Relaxed structures: Sc3NSe3

The amount of C in Sc3NSe3 was varied, by putting it in place of one N atom in cells of 42 and 28 atoms. In each cell the atoms and the lattice relaxed.

Sc3NSe3 (P-62m), relaxed in PBE+D3(BJ) (VASP):
{"group": "P-62m", "cell": {"a": 6.657, "c": 3.559}, "sites": [["N", "1b", 0, 0, 0.5], ["Sc", "3g", 0, 0.2897, 0.5], ["Se", "3f", 0, 0.6197, 0]]}

C substituting for N in Sc3NSe3 (P-62m), 16.7% C, relaxed in PBE+D3(BJ) (VASP):
{"group": "R3m", "cell": {"a": 11.519, "c": 21.36}, "sites": [["C", "3a", 0, 0, 0.917], ["N", "3a", 0, 0, 0.084], ["N", "3a", 0, 0, 0.2496], ["N", "3a", 0, 0, 0.4161], ["N", "3a", 0, 0, 0.5839], ["N", "3a", 0, 0, 0.7495], ["Sc", "9b", 0.1932, 0.0966, 0.0833], ["Sc", "9b", 0.1933, 0.0966, 0.5833], ["Sc", "9b", 0.1933, 0.0967, 0.7506], ["Sc", "9b", 0.1935, 0.0967, 0.4161], ["Sc", "9b", 0.1937, 0.0968, 0.2499], ["Sc", "9b", 0.203, 0.1015, 0.9169], ["Se", "9b", 0.0791, 0.5395, 0.833], ["Se", "9b", 0.0794, 0.5397, 0.9998], ["Se", "9b", 0.0806, 0.5403, 0.3342], ["Se", "9b", 0.0815, 0.5408, 0.1663], ["Se", "9b", 0.0823, 0.5412, 0.6657], ["Se", "9b", 0.0825, 0.5413, 0.501]]}

C substituting for N in Sc3NSe3 (P-62m), 25% C, relaxed in PBE+D3(BJ) (VASP):
{"group": "P-62m", "cell": {"a": 6.652, "c": 14.236}, "sites": [["C", "1a", 0, 0, 0], ["N", "1b", 0, 0, 0.5], ["N", "2e", 0, 0, 0.2536], ["Sc", "3f", 0, 0.3044, 0], ["Sc", "3g", 0, 0.2899, 0.5], ["Sc", "6i", 0, 0.2899, 0.251], ["Se", "6i", 0, 0.6182, 0.3751], ["Se", "6i", 0, 0.626, 0.1247]]}
